Relaxed structures from a DFT study of the gas-phase ligand exchange IrCp(CO)2 + AlCl3 → IrCl(CO)2 + AlCpCl2

They can include metastable forms and fragments. Learned potentials proposed many of the starting structures.

A free molecule (7 C, 5 H, 1 Ir and 2 O atoms, singlet), relaxed in ωB97X-D3(BJ):
15
pbc="F F F"
Ir -0.02 -0.234 -0.789
C -1.041 -0.292 1.254
H -1.975 -0.816 1.444
C -0.898 1.06 0.818
H -1.713 1.759 0.635
C 0.508 1.38 0.751
H 0.931 2.347 0.483
C 1.233 0.211 1.079
H 2.316 0.111 1.111
C 0.277 -0.836 1.349
H 0.524 -1.854 1.648
C 0.623 -1.685 -1.756
O 1.026 -2.594 -2.332
C -0.685 0.489 -2.367
O -1.107 0.953 -3.329

The reactants' complex (1 Al, 7 C, 3 Cl, 5 H, 1 Ir and 2 O atoms, singlet), relaxed in ωB97X-D3(BJ):
19
pbc="F F F"
Ir 0.278 0.075 -0.561
C -0.412 0.417 1.553
H -1.046 -0.293 2.082
C -0.856 1.49 0.722
H -1.897 1.746 0.529
C 0.306 2.219 0.261
H 0.292 3.104 -0.373
C 1.454 1.554 0.743
H 2.489 1.832 0.551
C 1.015 0.407 1.509
H 1.654 -0.31 2.023
C 1.547 -1.132 -1.264
O 2.346 -1.84 -1.656
C -0.667 0.144 -2.191
O -1.252 0.233 -3.163
Al -1.075 -2.05 -0.258
Cl -3.054 -1.375 0.165
Cl -0.966 -3.174 -2.058
Cl -0.155 -3.048 1.386

An intermediate (1 Al, 7 C, 3 Cl, 5 H, 1 Ir and 2 O atoms, singlet), relaxed in ωB97X-D3(BJ):
19
pbc="F F F"
Ir -0.299 -0.875 -1.287
C -1.615 0.769 1.259
H -2.639 1.142 1.223
C -0.495 1.489 1.595
H -0.471 2.544 1.879
C 0.69 0.665 1.406
H 1.552 0.737 2.085
C 0.186 -0.663 1.034
H 0.78 -1.572 1.14
C -1.216 -0.579 0.939
H -1.91 -1.417 0.848
C -0.382 -2.699 -1.033
O -0.431 -3.827 -0.854
C -0.203 -1.112 -3.146
O -0.135 -1.251 -4.273
Al 1.558 1.472 -0.239
Cl -0.158 1.498 -1.663
Cl 3.059 0.208 -1.021
Cl 2.128 3.47 0.109
